Relaxed structures from a DFT study of a Si dangling bond (backed by two Si and one O) near the interface of SiO2 on Si(001) (model 3)

They can include metastable forms and reference structures, such as a clean host or a free molecule. Learned potentials proposed many of the starting structures, and made any amorphous part.

A reaction's end (H6O69Si133), relaxed in r2SCAN:
208
Lattice="10.8886 0 0 0 10.8886 0 0.5359 0.1607 30.0152" pbc="T T T"
O 7.931 2.868 0.068
O 2.773 8.147 0.143
Si 4.285 4.071 0.617
Si 1.616 7.078 0.638
Si 3.924 9.237 0.608
Si 1.432 1.232 0.719
Si 7.121 1.588 0.747
Si 9.233 3.671 0.699
Si 7.578 7.423 0.746
Si 9.279 9.227 0.799
Si 10.42 1.935 1.666
Si 2.829 5.446 1.877
Si 5.635 8.203 1.904
Si 8.359 5.49 1.973
Si 0.11 8.205 2.046
Si 2.86 10.817 2.018
Si 8.325 0.059 2.092
Si 5.573 2.755 2.063
H 0.586 3.423 2.613
Si 4.257 6.797 3.263
Si 4.186 1.363 3.359
Si 1.556 4.235 3.443
Si 6.943 4.167 3.372
Si 9.709 6.783 3.411
Si 1.477 9.537 3.413
Si 6.839 9.608 3.383
Si 9.593 1.276 3.657
Si 2.837 2.733 4.724
Si 5.553 5.477 4.729
Si 2.882 8.152 4.689
Si 8.264 8.191 4.683
Si 5.534 0.053 4.781
Si 8.268 2.804 4.799
Si 0.162 5.502 4.829
Si 0.158 10.84 4.859
Si 1.489 1.388 6.134
Si 6.912 1.411 6.131
Si 4.206 4.099 6.091
Si 9.676 4.112 6.144
Si 6.924 6.841 6.087
Si 1.539 6.851 6.141
Si 4.188 9.536 6.098
Si 9.624 9.493 6.132
Si 11.012 2.728 7.498
Si 5.557 2.761 7.48
Si 2.866 5.454 7.484
Si 8.29 5.476 7.458
Si 5.562 8.192 7.461
Si 11.019 8.172 7.483
Si 2.839 10.899 7.471
Si 8.284 10.91 7.467
Si 4.197 1.388 8.812
Si 1.501 4.086 8.836
Si 6.939 4.113 8.832
Si 4.221 6.827 8.848
Si 9.666 6.802 8.828
Si 1.47 9.549 8.837
Si 6.911 9.559 8.829
Si 9.642 1.367 8.856
Si 8.285 8.168 10.147
Si 2.865 2.733 10.198
Si 8.28 2.744 10.211
Si 11.021 5.432 10.181
Si 5.592 5.465 10.201
Si 2.836 8.193 10.195
Si 5.543 10.939 10.174
Si 11.011 10.894 10.21
Si 1.511 1.365 11.549
Si 1.496 6.78 11.537
Si 9.62 9.506 11.52
Si 4.186 9.595 11.542
Si 6.871 1.406 11.564
Si 4.239 4.097 11.56
Si 9.671 4.093 11.568
Si 6.96 6.824 11.555
Si 10.955 8.092 12.85
Si 5.574 8.229 12.834
Si 8.208 10.853 12.831
Si 11.051 2.716 12.889
Si 2.9 5.458 12.913
Si 8.318 5.458 12.94
Si 5.557 2.779 13.004
Si 2.845 10.928 12.97
Si 9.592 1.317 14.094
Si 1.426 9.437 14.147
Si 4.274 6.898 14.222
Si 1.556 4.061 14.25
Si 9.66 6.794 14.349
Si 6.882 9.53 14.272
Si 4.198 1.415 14.399
Si 6.965 4.16 14.361
Si 10.88 10.751 15.406
Si 2.811 8.181 15.54
Si 8.373 2.68 15.555
Si 11.095 5.394 15.613
Si 5.757 5.758 15.661
Si 8.258 8.196 15.655
Si 5.577 10.908 15.691
Si 3.041 2.976 15.776
O 1.066 0.882 16.113
Si 10.107 3.646 16.807
Si 7.262 1.149 16.941
Si 4.211 4.632 16.881
Si 1.788 6.566 16.904
Si 4 9.64 16.906
Si 9.398 9.756 16.924
Si 0.82 2.006 17.254
O 2.334 2.606 17.269
Si 6.908 7.123 17.256
O 3.008 5.61 17.442
O 8.344 10.908 17.454
H 3.095 10.567 17.641
O 6.738 1.986 18.241
O 5.003 4.005 18.157
H 9.713 4.013 18.179
O 1.068 7.211 18.214
O 9.979 8.99 18.257
Si 5.375 8.52 18.378
O 11.193 1.209 18.565
Si 6.298 3.398 18.896
O 7.544 4.445 18.914
O 9.546 6.415 18.929
Si 10.6 7.656 18.956
Si 7.97 6.012 19.131
O 6.014 9.77 19.258
O 4.74 7.486 19.495
Si 10.885 1.171 20.145
O 5.834 3.111 20.399
O 9.291 1.086 20.483
O 11.005 8.063 20.465
O 4.692 0.749 20.747
O 7.717 6.317 20.722
Si 5.644 10.34 20.736
O 0.678 10.705 20.732
O 0.609 2.518 20.766
O 3.245 2.861 20.986
Si 4.514 7.618 21.1
Si 4.725 2.293 21.234
O 1.569 4.844 21.408
O 2.991 7.181 21.419
Si 10.924 9.375 21.403
O 7.021 10.792 21.43
O 4.852 9.154 21.517
Si 8.579 0.187 21.643
Si 1.796 3.236 21.588
O 9.352 9.656 21.697
O 5.49 6.65 21.938
Si 6.986 6.1 22.162
Si 2.314 5.986 22.28
O 6.968 4.543 22.628
O 5.222 2.478 22.765
O 0.81 9.104 22.784
O 8.754 0.959 23.047
O 1.806 2.716 23.118
O 3.497 5.227 23.071
O 1.283 6.588 23.358
O 7.662 6.965 23.358
Si 6.192 3.482 23.592
H 1.057 2.8 23.711
Si 0.655 7.962 23.915
O 9.999 7.694 24.215
O 7.221 2.568 24.439
Si 8.092 1.208 24.495
Si 3.929 5.141 24.614
O 5.32 4.327 24.659
Si 8.554 7.213 24.686
O 7.186 10.81 24.917
O 4.134 6.625 25.214
O 1.392 8.438 25.244
O 2.737 4.386 25.376
O 9.329 1.435 25.512
O 8.671 5.817 25.515
H 2.861 10.473 25.65
O 7.971 8.382 25.656
O 5.454 8.838 25.737
Si 6.892 9.564 25.921
O 0.72 2.786 25.995
Si 2.165 9.365 26.314
Si 4.559 7.645 26.392
Si 10.169 2.282 26.595
Si 2.004 3.614 26.561
O 9.333 3.623 26.958
Si 8.924 5.196 26.989
O 3.252 8.369 27.025
O 3.054 2.594 27.245
O 1.06 9.962 27.331
O 5.258 4.085 27.428
O 6.924 10.193 27.422
O 5.363 6.778 27.513
O 1.563 4.731 27.637
O 10.137 6.037 27.694
O 10.464 1.284 27.838
O 5.291 1.409 27.794
O 7.56 5.339 27.836
Si 4.466 2.784 28.003
Si 5.973 5.39 28.096
Si 6.078 0.174 28.496
Si 11.314 10.922 28.461
Si 11.395 5.496 28.576
O 1.685 0.646 29.287
H 7.789 7.311 29.34
O 5.025 10.093 29.25
O 1.298 6.669 29.36
O 10.331 10.007 29.369
O 7.114 0.804 29.555
O 4.192 3.11 29.578
O 10.783 4.394 29.581
O 5.688 5.291 29.697
